Relaxed point defects in InP (F-43m)

Each is one defect in a periodic cell, named by the atoms that it adds and removes. Nearby atoms may have rearranged, and its site needn't be the most stable one. Unless it was free, the lattice is the bulk crystal's, which may come from another functional.

Ce in place of one In atom (CeIn26P27, charge -1, atomic moments summing to 1.6 μB), relaxed in HSE06:
54
Lattice="-8.8286 0 8.8286 0 8.8286 8.8286 -8.8286 8.8286 0" pbc="T T T"
In -2.931 2.945 0.014
In -5.89 2.966 2.941
In -2.986 0.024 2.969
In -8.843 5.845 3.007
P -4.418 4.432 4.412
P -7.361 7.375 4.404
P -10.305 10.307 4.414
In -5.855 0.024 5.841
In -8.815 2.943 5.9
In -2.949 2.959 5.879
In -11.764 5.894 5.894
In -5.889 5.911 5.88
In -8.831 8.844 5.886
P -7.354 4.432 7.35
P -10.298 7.369 7.359
P -4.417 7.371 7.355
P -13.241 10.307 7.352
P -7.361 10.314 7.358
P -10.302 13.26 7.353
In -5.887 2.963 8.808
In -14.651 5.843 8.82
In -8.831 5.895 8.827
In -3.006 5.851 8.824
In -11.771 8.843 8.827
In -5.889 8.842 8.829
In -8.83 11.793 8.827
Ce -8.786 17.491 8.864
P -10.309 4.433 10.304
P -13.252 7.375 10.298
P -7.364 7.369 10.293
P -10.299 10.314 10.298
P -4.425 10.314 10.301
P -13.266 13.221 10.303
P -7.363 13.27 10.298
P -16.105 10.407 10.379
P -10.469 16.03 10.457
In -8.849 2.963 11.768
In -11.777 5.912 11.771
In -5.899 5.897 11.756
In -8.828 8.841 11.769
In -14.688 8.865 11.798
In -11.769 11.785 11.772
P -10.301 7.371 13.243
P -7.356 10.312 13.234
P -16.18 13.22 13.216
P -13.243 16.177 13.24
P -13.226 10.316 13.26
P -10.304 13.214 13.282
In -8.828 5.85 14.65
In -11.767 8.851 14.72
In -14.714 11.786 14.717
P -16.021 16.026 16.016
P -10.339 10.364 16.151
P -13.206 13.214 16.183

Ce in place of one In atom (CeIn26P27, charge -3, atomic moments summing to 1.4 μB), relaxed in HSE06:
54
Lattice="-8.8286 0 8.8286 0 8.8286 8.8286 -8.8286 8.8286 0" pbc="T T T"
In -2.652 2.506 0.349
P -4.439 4.44 4.428
P -7.383 7.371 4.371
P -10.315 10.301 4.404
In -8.709 3.033 5.679
In -2.945 2.957 5.885
In -5.92 5.927 5.899
In -8.841 8.829 5.875
In -2.844 8.736 5.963
P -7.332 4.39 7.35
P -10.292 7.327 7.369
P -4.47 7.348 7.392
P -13.234 10.298 7.371
P -7.365 10.285 7.376
P -10.308 13.264 7.369
In -8.847 5.828 8.843
In -11.773 8.804 8.849
In -8.832 11.786 8.841
In -5.938 8.795 8.88
In -14.697 11.778 8.899
In -11.753 14.778 8.875
P -10.303 16.383 10.162
P -7.353 7.268 10.328
P -13.289 7.359 10.304
P -16.232 10.318 10.262
P -10.284 10.279 10.319
P -13.186 13.223 10.344
P -7.391 13.282 10.318
P -10.298 4.451 10.387
P -4.574 10.229 10.452
In -8.92 14.884 11.614
In -14.764 8.906 11.739
In -11.783 5.931 11.776
In -8.81 8.785 11.774
In -17.604 11.791 11.785
In -5.951 11.792 11.805
In -14.683 14.662 11.836
In -11.798 17.593 11.784
In -11.745 11.726 11.871
P -10.236 13.351 13.131
P -10.252 7.305 13.244
P -13.229 10.201 13.268
P -7.292 10.213 13.257
P -16.107 13.172 13.334
P -13.174 16.074 13.337
In -14.564 11.743 14.817
In -11.748 14.524 14.833
In -17.58 14.715 14.752
In -14.67 17.546 14.766
P -10.789 10.993 15.483
P -16.145 16.148 16.257
P -13.07 13.038 16.433
Ce -9.204 9.389 16.997
In -14.662 14.62 17.606

Ce in place of one In atom (CeIn26P27, charge -2, atomic moments summing to 1.8 μB), relaxed in HSE06:
54
Lattice="-8.8286 0 8.8286 0 8.8286 8.8286 -8.8286 8.8286 0" pbc="T T T"
In -2.998 2.951 0.11
P -4.405 4.411 4.409
P -7.348 7.35 4.391
P -10.284 10.283 4.424
In -8.708 2.991 5.779
In -5.89 5.882 5.886
In -8.803 8.81 5.891
In -11.753 11.774 5.889
In -2.803 8.687 6.017
P -7.298 4.372 7.38
P -10.269 7.319 7.372
P -4.45 7.304 7.394
P -13.215 10.282 7.361
P -7.336 10.285 7.374
P -10.285 13.259 7.355
In -8.806 5.828 8.835
In -11.748 8.808 8.841
In -8.815 11.786 8.828
In -5.889 8.799 8.856
In -14.668 11.738 8.9
In -11.745 14.727 8.875
P -10.286 16.292 10.199
P -10.261 4.379 10.347
P -13.252 7.35 10.296
P -7.327 7.292 10.319
P -16.154 10.271 10.315
P -10.268 10.286 10.309
P -13.177 13.199 10.348
P -7.363 13.288 10.286
P -4.444 10.267 10.361
In -5.899 11.792 11.749
In -8.874 14.823 11.667
In -11.758 5.885 11.755
In -8.79 8.801 11.759
In -14.681 8.864 11.794
In -17.575 11.737 11.796
In -14.667 14.667 11.806
In -11.744 17.608 11.774
In -11.732 11.719 11.867
P -10.249 7.307 13.201
P -7.284 10.265 13.21
P -10.218 13.3 13.173
P -13.162 10.182 13.311
P -16.123 13.193 13.292
P -13.19 16.141 13.278
In -14.605 11.719 14.742
In -11.73 14.62 14.748
In -17.592 14.722 14.723
In -14.688 17.603 14.729
P -10.85 10.995 15.594
P -16.25 16.271 16.188
P -13.277 13.274 16.267
Ce -9.244 9.427 17.197
In -14.788 14.799 17.603

V in place of one In atom (In26P27V, charge +2), relaxed in r2SCAN+rVV10:
54
Lattice="-8.8286 0 8.8286 0 8.8286 8.8286 -8.8286 8.8286 0" pbc="T T T"
In -5.88 5.889 0.038
In -2.954 2.962 0.052
In -2.948 0.045 2.949
In -5.883 2.957 2.949
In -0.046 2.958 2.948
In -8.794 5.887 2.949
In -5.885 8.808 2.943
In -2.955 5.89 2.956
P -4.411 4.405 4.417
P -7.36 7.363 4.424
P -10.287 10.285 4.429
In -5.877 0.046 5.877
In -8.784 2.957 5.88
In -2.943 2.956 5.882
In -11.763 5.898 5.893
In -5.874 5.888 5.871
In -0.036 5.89 5.88
In -8.822 8.826 5.909
In -2.95 8.806 5.883
In -5.899 11.773 5.897
P -7.364 4.432 7.363
P -10.298 7.357 7.358
P -4.427 7.362 7.363
P -13.226 10.286 7.367
P -7.356 10.298 7.359
P -10.287 13.228 7.369
In -5.88 2.959 8.777
In -8.829 5.913 8.828
In -2.949 5.887 8.79
In -11.747 8.827 8.834
In -5.908 8.827 8.825
In -8.827 11.75 8.83
V -8.821 17.613 8.833
P -16.346 10.165 10.132
P -10.196 16.304 10.188
P -10.293 4.433 10.296
P -13.229 7.365 10.297
P -7.358 7.358 10.3
P -10.298 10.298 10.3
P -4.429 10.286 10.294
P -13.247 13.239 10.305
P -7.365 13.228 10.292
In -8.833 8.828 11.749
In -5.894 5.898 11.762
In -11.761 11.772 11.757
P -10.295 7.366 13.234
P -13.243 10.326 13.243
P -7.366 10.286 13.23
P -16.178 13.241 13.24
P -10.308 13.238 13.247
P -13.242 16.179 13.243
P -13.239 13.241 16.179
P -16.289 16.305 16.293
P -10.13 10.15 16.366

V in place of one In atom (In26P27V, atomic moments summing to 1.8 μB), loosely relaxed in r2SCAN+rVV10:
54
Lattice="-8.8286 0 8.8286 0 8.8286 8.8286 -8.8286 8.8286 0" pbc="T T T"
In -2.93 0.013 2.928
In -5.885 2.954 2.944
In -8.83 5.902 2.937
P -4.413 4.417 4.415
P -7.355 7.361 4.416
P -10.298 10.302 4.418
In -5.898 0.013 5.898
In -8.829 2.923 5.915
In -2.944 2.954 5.885
In -11.769 5.889 5.889
In -5.883 5.895 5.882
In -8.828 8.834 5.887
P -7.357 4.422 7.355
P -10.297 7.36 7.359
P -4.416 7.364 7.355
P -13.237 10.3 7.359
P -7.358 10.301 7.358
P -10.296 13.242 7.358
In -11.742 2.924 8.831
In -5.912 2.927 8.821
In -14.719 5.902 8.831
In -8.83 5.892 8.829
In -2.937 5.902 8.824
In -11.769 8.834 8.831
In -5.887 8.835 8.827
In -8.828 11.775 8.829
V -8.822 17.596 8.835
P -16.286 10.21 10.195
P -10.236 16.254 10.231
P -10.301 4.421 10.303
P -13.24 7.364 10.304
P -7.359 7.36 10.298
P -10.297 10.3 10.301
P -4.417 10.302 10.299
P -13.249 13.235 10.296
P -7.358 13.243 10.3
In -8.831 2.926 11.744
In -11.774 5.896 11.775
In -5.889 5.89 11.768
In -14.736 8.847 11.752
In -8.829 8.834 11.771
In -11.77 11.777 11.77
P -10.301 7.364 13.244
P -13.242 10.304 13.243
P -7.358 10.303 13.241
P -16.188 13.235 13.237
P -13.241 16.187 13.243
P -10.295 13.235 13.251
In -8.829 5.904 14.72
In -11.75 8.848 14.737
In -14.715 11.777 14.715
P -13.235 13.234 16.192
P -10.192 10.201 16.296
P -16.249 16.255 16.253

V in place of one In atom (In26P27V, charge -2, atomic moments summing to 2.9 μB), loosely relaxed in r2SCAN+rVV10:
54
Lattice="-8.8286 0 8.8286 0 8.8286 8.8286 -8.8286 8.8286 0" pbc="T T T"
P -4.414 4.409 4.414
P -7.359 7.346 4.398
P -10.29 10.305 4.4
In -5.889 5.897 5.889
In -8.823 8.828 5.869
In -11.772 11.763 5.887
P -7.356 4.405 7.356
P -4.394 7.347 7.359
P -10.303 7.357 7.356
P -13.262 10.303 7.364
P -7.349 10.297 7.353
P -10.302 13.239 7.354
V -8.82 0.035 8.835
In -8.829 5.881 8.829
In -11.792 8.829 8.833
In -5.865 8.829 8.824
In -8.829 11.778 8.829
In -14.754 11.753 8.88
In -11.723 14.744 8.869
P -16.262 10.219 10.227
P -10.179 16.269 10.184
P -10.3 4.405 10.302
P -13.263 7.347 10.297
P -7.354 7.359 10.303
P -10.307 10.297 10.307
P -4.393 10.303 10.295
P -13.243 13.246 10.299
P -7.355 13.241 10.304
In -14.751 8.872 11.739
In -17.603 11.755 11.735
In -8.872 14.742 11.728
In -11.71 17.624 11.716
In -11.771 5.897 11.764
In -8.835 8.828 11.79
In -11.79 11.78 11.789
In -5.888 11.763 11.768
In -14.702 14.712 11.782
P -13.242 10.287 13.245
P -16.181 13.246 13.243
P -10.301 13.242 13.246
P -13.243 16.218 13.243
P -10.298 7.344 13.26
P -7.365 10.304 13.259
In -11.733 8.874 14.747
In -14.695 11.78 14.699
In -11.785 14.71 14.702
In -8.883 11.751 14.755
In -17.617 14.741 14.757
In -14.775 17.624 14.77
P -13.238 13.243 16.189
P -10.214 10.209 16.267
P -16.306 16.267 16.3
In -11.726 11.748 17.603
In -14.762 14.743 17.613

V in place of one In atom (In26P27V, charge -1, atomic moments summing to 2.4 μB), loosely relaxed in r2SCAN+rVV10:
54
Lattice="-8.8286 0 8.8286 0 8.8286 8.8286 -8.8286 8.8286 0" pbc="T T T"
P -4.413 4.41 4.415
P -7.351 7.349 4.416
P -10.3 10.293 4.416
In -5.892 5.88 5.894
In -8.824 8.828 5.882
In -11.768 11.776 5.889
P -7.36 4.391 7.36
P -10.299 7.352 7.36
P -4.412 7.351 7.354
P -13.242 10.294 7.356
P -7.356 10.303 7.358
P -10.299 13.253 7.356
V -8.836 0.075 8.824
In -8.829 5.875 8.828
In -11.777 8.829 8.833
In -5.882 8.83 8.824
In -8.828 11.788 8.829
In -14.737 11.736 8.855
In -11.735 14.76 8.854
P -10.184 16.285 10.197
P -10.295 4.391 10.298
P -13.241 7.35 10.307
P -7.358 7.352 10.299
P -16.232 10.195 10.255
P -10.3 10.303 10.3
P -4.412 10.293 10.302
P -13.242 13.244 10.291
P -7.353 13.251 10.304
In -8.853 14.754 11.743
In -11.73 17.634 11.733
In -11.763 5.88 11.765
In -14.717 8.845 11.771
In -8.833 8.831 11.774
In -17.63 11.736 11.752
In -11.778 11.782 11.777
In -5.887 11.774 11.768
In -14.709 14.713 11.776
P -10.301 7.35 13.243
P -13.241 10.304 13.244
P -7.355 10.294 13.244
P -16.192 13.244 13.245
P -10.296 13.245 13.243
P -13.242 16.198 13.244
In -11.769 8.844 14.715
In -8.855 11.743 14.727
In -14.708 11.781 14.709
In -11.778 14.711 14.71
In -17.629 14.761 14.749
In -14.754 17.634 14.754
P -10.26 10.213 16.222
P -13.243 13.243 16.194
P -16.289 16.287 16.303
In -11.754 11.741 17.631
In -14.744 14.755 17.635

V in place of one In atom (In26P27V, charge +1, atomic moments summing to 1 μB), relaxed in r2SCAN+rVV10:
54
Lattice="-8.8286 0 8.8286 0 8.8286 8.8286 -8.8286 8.8286 0" pbc="T T T"
In -2.925 2.941 0.024
In -5.883 5.892 0.016
In -2.943 0.034 2.936
In -0.027 2.946 2.93
In -5.891 2.965 2.947
In -8.819 5.906 2.93
In -2.953 5.897 2.946
In -5.902 8.828 2.932
P -4.413 4.417 4.413
P -7.365 7.363 4.418
P -10.292 10.297 4.421
In -5.89 0.034 5.885
In -8.81 2.945 5.891
In -2.939 2.963 5.877
In -11.772 5.898 5.888
In -5.883 5.894 5.873
In -0.019 5.907 5.889
In -8.827 8.833 5.897
In -5.891 11.776 5.891
P -7.367 4.431 7.354
P -10.303 7.362 7.355
P -4.425 7.365 7.353
P -13.233 10.302 7.357
P -7.357 10.302 7.357
P -10.292 13.241 7.361
In -5.91 2.941 8.795
In -8.831 5.909 8.825
In -2.952 5.894 8.802
In -11.764 8.835 8.827
In -5.895 8.836 8.826
In -8.829 11.766 8.826
V -8.825 17.61 8.829
P -16.305 10.176 10.16
P -10.242 16.292 10.191
P -10.296 4.432 10.297
P -13.238 7.367 10.297
P -7.357 7.362 10.297
P -10.302 10.303 10.296
P -4.426 10.304 10.297
P -13.257 13.236 10.292
P -7.366 13.241 10.293
In -5.891 5.897 11.762
In -8.833 8.834 11.754
In -11.775 11.775 11.757
P -10.298 7.365 13.233
P -13.245 10.313 13.241
P -7.367 10.298 13.232
P -16.183 13.242 13.239
P -10.31 13.241 13.24
P -13.245 16.19 13.24
In -11.761 8.828 14.719
P -13.233 13.235 16.184
P -10.182 10.168 16.327
P -16.251 16.289 16.284

V in place of one In atom (In26P27V, charge +2), relaxed in HSE06:
54
Lattice="-8.8286 0 8.8286 0 8.8286 8.8286 -8.8286 8.8286 0" pbc="T T T"
In -5.883 5.891 0.04
In -2.95 2.956 0.056
In -5.884 2.956 2.947
In -0.05 2.953 2.946
In -8.792 5.89 2.946
In -5.89 8.805 2.938
In -2.949 0.055 2.95
In -2.952 5.89 2.953
P -4.412 4.41 4.416
P -7.359 7.364 4.421
P -10.287 10.288 4.43
In -5.877 0.054 5.878
In -8.779 2.952 5.882
In -2.943 2.955 5.882
In -11.765 5.896 5.893
In -5.877 5.889 5.875
In -0.039 5.891 5.883
In -8.821 8.827 5.907
In -2.943 8.802 5.887
In -5.895 11.772 5.893
P -7.365 4.429 7.364
P -10.3 7.357 7.356
P -4.424 7.365 7.361
P -13.224 10.288 7.367
P -7.355 10.301 7.357
P -10.288 13.23 7.366
In -5.881 2.954 8.774
In -8.828 5.913 8.828
In -2.946 5.889 8.785
In -11.75 8.827 8.834
In -5.908 8.828 8.824
In -8.826 11.754 8.83
V -8.823 17.608 8.835
P -16.354 10.16 10.124
P -10.199 16.311 10.188
P -10.291 4.43 10.294
P -13.233 7.365 10.299
P -7.356 7.357 10.302
P -10.3 10.301 10.301
P -4.43 10.288 10.293
P -13.244 13.239 10.299
P -7.364 13.232 10.294
In -5.892 5.894 11.764
In -8.834 8.829 11.75
In -11.764 11.771 11.763
P -10.296 7.365 13.236
P -13.243 10.311 13.244
P -7.366 10.289 13.229
P -16.186 13.24 13.241
P -10.302 13.238 13.247
P -13.241 16.184 13.242
P -13.24 13.238 16.186
P -16.291 16.312 16.294
P -10.121 10.144 16.375

V in place of one In atom (In26P27V, charge +1, atomic moments summing to 1.1 μB), relaxed in HSE06:
54
Lattice="-8.8286 0 8.8286 0 8.8286 8.8286 -8.8286 8.8286 0" pbc="T T T"
In -2.924 2.936 0.023
In -5.882 5.895 0.02
In -2.947 0.042 2.938
In -0.026 2.942 2.927
In -5.893 2.962 2.946
In -8.819 5.908 2.928
In -5.901 8.828 2.928
P -4.416 4.42 4.412
P -7.363 7.366 4.412
P -10.291 10.299 4.419
In -5.887 0.041 5.884
In -8.812 2.94 5.895
In -2.939 2.962 5.876
In -11.773 5.895 5.888
In -5.889 5.894 5.875
In -0.019 5.909 5.891
In -8.826 8.833 5.895
In -5.886 11.775 5.888
P -4.425 7.366 7.35
P -7.368 4.425 7.355
P -10.304 7.362 7.355
P -13.232 10.306 7.355
P -7.357 10.304 7.356
P -10.292 13.243 7.359
In -5.908 2.938 8.795
In -8.831 5.907 8.825
In -2.952 5.895 8.797
In -11.767 8.836 8.827
In -5.895 8.836 8.824
In -8.83 11.768 8.827
V -8.825 17.605 8.831
P -16.296 10.179 10.163
P -10.255 16.292 10.198
P -10.295 4.427 10.295
P -13.237 7.365 10.301
P -7.357 7.362 10.297
P -10.304 10.304 10.297
P -4.427 10.306 10.296
P -13.254 13.237 10.288
P -7.366 13.245 10.294
In -11.775 5.895 11.774
In -5.891 5.894 11.762
In -8.834 8.835 11.756
In -11.777 11.774 11.761
P -10.299 7.368 13.238
P -13.244 10.303 13.24
P -7.368 10.301 13.234
P -16.187 13.241 13.241
P -10.305 13.242 13.239
P -13.244 16.191 13.24
In -11.759 8.828 14.724
P -13.235 13.236 16.19
P -10.188 10.168 16.326
P -16.241 16.29 16.279

V in place of one In atom (In26P27V, atomic moments summing to 1.8 μB), relaxed in HSE06:
54
Lattice="-8.8286 0 8.8286 0 8.8286 8.8286 -8.8286 8.8286 0" pbc="T T T"
In -2.931 0.01 2.929
In -5.887 2.953 2.943
In -8.834 5.9 2.938
P -4.414 4.418 4.416
P -7.356 7.363 4.41
P -10.297 10.3 4.414
In -5.898 0.011 5.899
In -8.828 2.923 5.913
In -2.941 2.951 5.884
In -11.773 5.887 5.885
In -5.887 5.897 5.883
In -8.828 8.833 5.886
P -7.356 4.418 7.357
P -10.301 7.357 7.357
P -4.413 7.361 7.355
P -13.239 10.302 7.358
P -7.356 10.302 7.357
P -10.298 13.246 7.359
In -11.744 2.922 8.831
In -5.912 2.925 8.825
In -14.719 5.9 8.826
In -8.828 5.892 8.828
In -2.936 5.903 8.828
In -11.771 8.834 8.83
In -5.886 8.833 8.828
In -8.828 11.778 8.829
V -8.822 17.603 8.834
P -16.273 10.222 10.212
P -10.245 16.245 10.243
P -10.3 4.419 10.301
P -13.244 7.361 10.303
P -7.355 7.357 10.303
P -10.3 10.303 10.302
P -4.417 10.301 10.301
P -13.248 13.235 10.29
P -7.357 13.248 10.3
In -8.83 2.927 11.745
In -11.772 5.896 11.773
In -5.885 5.886 11.77
In -14.732 8.85 11.751
In -8.829 8.834 11.772
In -11.774 11.779 11.772
P -10.3 7.362 13.247
P -13.241 10.301 13.246
P -7.356 10.301 13.243
P -16.193 13.236 13.237
P -13.243 16.192 13.243
P -10.293 13.233 13.252
In -8.826 5.902 14.721
In -11.749 8.849 14.737
In -14.713 11.78 14.713
P -13.233 13.233 16.195
P -16.24 16.245 16.243
P -10.208 10.217 16.28

V in place of one In atom (In26P27V, charge -1, atomic moments summing to 2.5 μB), loosely relaxed in HSE06:
54
Lattice="-8.8286 0 8.8286 0 8.8286 8.8286 -8.8286 8.8286 0" pbc="T T T"
P -4.412 4.405 4.416
P -7.352 7.348 4.418
P -10.299 10.299 4.409
In -5.891 5.879 5.893
In -8.827 8.83 5.88
In -11.766 11.772 5.891
P -7.357 4.388 7.358
P -10.297 7.35 7.36
P -4.413 7.35 7.355
P -13.247 10.298 7.358
P -7.356 10.301 7.358
P -10.3 13.253 7.356
V -8.836 0.069 8.823
In -8.829 5.868 8.828
In -11.777 8.83 8.831
In -5.879 8.831 8.827
In -8.828 11.788 8.829
In -14.736 11.74 8.863
In -11.736 14.758 8.854
P -10.212 16.266 10.221
P -10.298 4.387 10.301
P -13.24 7.349 10.306
P -7.359 7.35 10.298
P -16.21 10.211 10.276
P -10.299 10.302 10.301
P -4.406 10.297 10.302
P -13.239 13.248 10.288
P -7.354 13.251 10.305
In -8.854 14.755 11.742
In -11.736 17.633 11.738
In -11.763 5.879 11.766
In -14.714 8.842 11.773
In -8.83 8.831 11.777
In -17.622 11.741 11.752
In -11.777 11.785 11.776
In -5.889 11.77 11.767
In -14.709 14.711 11.776
P -10.301 7.349 13.244
P -13.242 10.303 13.244
P -7.355 10.297 13.25
P -16.195 13.248 13.248
P -10.291 13.249 13.239
P -13.243 16.197 13.244
In -11.773 8.842 14.711
In -8.861 11.747 14.727
In -14.709 11.784 14.71
In -11.778 14.711 14.709
In -17.629 14.758 14.749
In -14.748 17.634 14.75
P -10.283 10.231 16.2
P -13.247 13.249 16.197
P -16.264 16.266 16.274
In -11.755 11.746 17.624
In -14.745 14.755 17.634

V in place of one In atom (In26P27V, charge -2, atomic moments summing to 2.9 μB), loosely relaxed in HSE06:
54
Lattice="-8.8286 0 8.8286 0 8.8286 8.8286 -8.8286 8.8286 0" pbc="T T T"
P -4.415 4.409 4.414
P -7.358 7.347 4.396
P -10.297 10.304 4.397
In -5.89 5.899 5.889
In -8.825 8.83 5.865
In -11.769 11.764 5.889
P -7.355 4.405 7.355
P -4.393 7.348 7.357
P -10.304 7.359 7.354
P -13.263 10.303 7.359
P -7.35 10.297 7.354
P -10.302 13.244 7.354
V -8.819 0.027 8.836
In -8.829 5.881 8.828
In -11.795 8.829 8.831
In -5.863 8.83 8.826
In -8.829 11.781 8.829
In -14.754 11.752 8.88
In -11.726 14.747 8.872
P -16.25 10.238 10.24
P -10.201 16.25 10.204
P -10.301 4.405 10.303
P -13.264 7.348 10.301
P -7.353 7.358 10.304
P -10.306 10.296 10.305
P -4.392 10.304 10.298
P -13.243 13.245 10.296
P -7.354 13.246 10.303
In -14.755 8.875 11.735
In -17.604 11.753 11.736
In -8.875 14.745 11.728
In -11.715 17.616 11.717
In -11.77 5.898 11.765
In -8.832 8.83 11.792
In -11.79 11.779 11.791
In -5.89 11.764 11.766
In -14.7 14.712 11.784
P -13.24 10.278 13.245
P -16.185 13.244 13.242
P -10.297 13.242 13.246
P -13.24 16.218 13.245
P -10.299 7.347 13.26
P -7.36 10.304 13.262
In -14.694 11.778 14.697
In -11.786 14.707 14.702
In -11.728 8.876 14.753
In -8.884 11.749 14.755
In -17.614 14.744 14.755
In -14.771 17.616 14.768
P -13.24 13.241 16.193
P -10.226 10.226 16.257
P -16.286 16.248 16.279
In -11.727 11.748 17.602
In -14.761 14.747 17.61

F in place of one P atom (FIn27P26), loosely relaxed in r2SCAN+rVV10:
54
Lattice="-8.8286 0 8.8286 0 8.8286 8.8286 -8.8286 8.8286 0" pbc="T T T"
In -2.901 0.081 2.948
In -5.886 2.95 2.942
In -5.843 8.621 2.975
P -10.161 10.426 4.262
P -4.413 4.412 4.416
P -7.395 7.306 4.447
In -8.851 8.904 5.826
In -5.878 0.077 5.924
In -8.819 2.976 5.907
In -11.781 5.93 5.872
In -5.871 5.868 5.923
In -11.778 11.756 5.884
P -10.34 7.457 7.313
P -7.359 10.324 7.333
P -10.309 13.244 7.348
P -7.377 4.443 7.394
P -4.414 7.386 7.352
P -13.397 10.421 7.497
In -11.747 2.973 8.836
In -2.981 5.875 8.809
In -8.876 5.978 8.778
In -11.827 8.901 8.803
In -5.897 8.864 8.82
In -8.838 11.778 8.817
In -5.873 14.67 8.804
In -8.867 17.458 8.781
In -6.24 2.936 9.169
P -10.263 4.445 10.277
P -13.203 7.299 10.256
P -7.367 7.396 10.288
F -16.16 9.267 10.275
P -10.321 10.322 10.295
P -4.409 10.323 10.285
P -7.36 13.234 10.293
P -13.296 13.278 10.305
P -10.335 16.142 10.337
In -8.493 2.946 11.421
In -11.81 11.805 11.742
In -11.734 5.865 11.786
In -5.857 5.986 11.797
In -8.835 8.864 11.759
In -8.846 14.671 11.782
P -10.305 7.385 13.239
P -13.301 10.291 13.18
P -7.371 10.322 13.248
P -16.176 13.28 13.189
P -10.335 13.226 13.261
P -13.216 16.29 13.264
In -8.85 5.87 14.669
In -11.777 8.865 14.706
In -14.74 11.805 14.671
P -13.22 13.224 16.147
P -16.149 16.134 16.14
P -10.249 10.289 16.232

F in place of one P atom (FIn27P26, charge -2), loosely relaxed in r2SCAN+rVV10:
54
Lattice="-8.8286 0 8.8286 0 8.8286 8.8286 -8.8286 8.8286 0" pbc="T T T"
In -8.551 11.129 2.643
In -8.854 5.921 2.975
P -4.413 4.43 4.398
P -7.354 7.371 4.422
P -10.254 10.199 4.369
In -2.797 2.985 5.734
In -5.923 5.881 5.874
In -8.864 8.749 5.937
In -2.95 8.811 5.896
P -13.059 10.271 7.176
P -7.373 4.351 7.376
P -10.317 7.281 7.447
P -4.427 7.315 7.372
P -7.372 10.278 7.361
P -10.28 13.254 7.351
In -5.638 2.968 8.576
In -5.89 8.821 8.833
In -8.818 11.78 8.832
In -11.77 2.997 8.853
In -8.865 5.779 8.924
In -14.768 6.041 8.874
In -11.811 8.813 8.873
In -11.753 14.713 8.858
In -8.807 0.474 9.134
F -15.271 9.91 9.268
P -7.36 7.323 10.305
P -10.289 10.294 10.309
P -4.418 10.28 10.317
P -13.25 13.175 10.314
P -7.373 13.27 10.316
P -10.293 16.205 10.295
P -10.237 4.279 10.442
P -13.375 7.534 10.413
In -11.809 5.935 11.703
In -8.838 8.804 11.786
In -15.035 9.295 11.761
In -11.761 11.736 11.827
In -5.892 11.78 11.762
In -14.798 14.61 11.802
In -11.82 17.58 11.803
P -7.362 10.295 13.241
P -16.309 13.097 13.165
P -10.314 7.335 13.252
P -13.223 10.308 13.315
P -10.317 13.261 13.267
P -13.322 16.109 13.264
In -8.878 11.74 14.712
In -14.73 11.819 14.714
In -17.596 14.747 14.726
In -11.817 14.7 14.766
In -14.755 17.639 14.757
P -10.368 10.311 16.176
P -13.321 13.294 16.267
P -16.308 16.346 16.298

F in place of one P atom (FIn27P26, charge -4), loosely relaxed in r2SCAN+rVV10:
54
Lattice="-8.8286 0 8.8286 0 8.8286 8.8286 -8.8286 8.8286 0" pbc="T T T"
In -8.654 9.105 0.486
In -6.372 9.113 2.754
In -5.888 2.944 2.958
In -11.737 8.787 2.975
P -10.114 10.321 4.221
P -4.378 4.423 4.387
P -7.383 7.276 4.44
In -11.639 11.721 5.746
In -8.867 8.788 5.847
In -5.889 5.856 5.874
In -14.703 8.897 6.042
P -4.406 7.342 7.339
P -7.373 10.277 7.345
P -13.222 10.511 7.338
P -10.274 13.247 7.313
P -7.38 4.413 7.363
P -10.366 7.389 7.398
In -8.896 5.863 8.841
In -14.736 5.969 8.843
In -5.883 8.814 8.821
In -11.92 8.898 8.814
In -8.843 11.772 8.823
In -11.774 14.676 8.811
In -11.715 2.961 8.853
F -15.041 9.648 9.1
In -6.213 3.023 9.161
P -7.353 7.332 10.307
P -10.319 10.288 10.307
P -4.409 10.278 10.318
P -13.233 13.234 10.33
P -7.376 13.237 10.315
P -10.346 16.094 10.315
P -10.235 4.359 10.393
P -13.357 7.471 10.373
In -17.098 11.425 11.205
In -11.799 5.942 11.691
In -8.841 8.812 11.788
In -11.841 11.706 11.827
In -14.71 14.692 11.843
In -8.899 14.669 11.831
P -13.359 10.207 13.201
P -16.267 13.193 13.179
P -10.324 7.357 13.263
P -7.364 10.289 13.273
P -10.353 13.166 13.307
P -13.275 16.22 13.319
In -11.769 8.934 14.712
In -14.733 11.79 14.656
In -17.581 14.766 14.73
In -8.877 11.71 14.801
In -11.809 14.701 14.758
P -13.284 13.223 16.232
P -10.257 10.205 16.31
P -16.267 16.294 16.294

F in place of one P atom (FIn27P26, charge -3, atomic moments summing to 0.5 μB), loosely relaxed in r2SCAN+rVV10:
54
Lattice="-8.8286 0 8.8286 0 8.8286 8.8286 -8.8286 8.8286 0" pbc="T T T"
In -5.891 2.952 2.946
In -8.867 5.892 2.988
In -11.766 8.794 2.974
P -10.159 10.295 4.268
P -4.403 4.428 4.399
P -7.364 7.327 4.441
In -2.814 2.932 5.742
In -11.816 5.886 5.935
In -5.907 5.866 5.887
In -8.87 8.794 5.88
In -14.74 8.85 5.982
P -13.172 10.399 7.278
P -10.289 13.243 7.337
P -7.397 4.387 7.376
P -4.418 7.324 7.37
P -10.345 7.358 7.416
P -7.371 10.289 7.354
In -5.888 8.828 8.828
In -11.875 8.858 8.849
In -8.834 11.778 8.831
In -11.769 14.683 8.847
In -5.935 2.948 8.866
In -11.736 2.995 8.859
In -8.893 5.836 8.886
In -14.755 6.012 8.861
In -17.564 9.18 9.176
F -15.178 9.642 9.155
P -7.36 7.339 10.307
P -10.311 10.295 10.312
P -4.412 10.29 10.312
P -13.251 13.199 10.343
P -7.375 13.258 10.317
P -10.317 16.155 10.305
P -10.223 4.325 10.426
P -13.364 7.496 10.405
In -17.159 11.258 11.258
In -11.801 5.93 11.698
In -15.073 9.186 11.707
In -8.845 8.812 11.79
In -11.796 11.722 11.842
In -14.76 14.665 11.828
P -16.286 13.141 13.157
P -10.319 7.341 13.26
P -13.27 10.262 13.288
P -7.369 10.299 13.258
P -10.335 13.231 13.285
P -13.292 16.185 13.286
In -11.767 8.851 14.733
In -8.885 11.734 14.75
In -14.73 11.819 14.688
In -17.595 14.731 14.718
P -10.32 10.269 16.235
P -13.299 13.27 16.253
P -16.3 16.298 16.278
